Relaxed crystal structures

Co3H2 (P-31c), relaxed in r2SCAN:
{"group": "P-31c", "cell": {"a": 4.482, "c": 8.238}, "sites": [["H", "2b", 0, 0, 0], ["H", "2c", "1/3", "2/3", 0.25], ["H", "4f", "1/3", "2/3", -0.015], ["Co", "12i", 0.0019, 0.3321, 0.6285]]}

Fe3H2 (P-31c), relaxed in r2SCAN:
{"group": "P-31c", "cell": {"a": 4.483, "c": 9.107}, "sites": [["H", "2b", 0, 0, 0], ["H", "2c", "1/3", "2/3", 0.25], ["H", "4f", "1/3", "2/3", -0.0102], ["Fe", "12i", 0.0028, 0.3322, 0.6281]]}
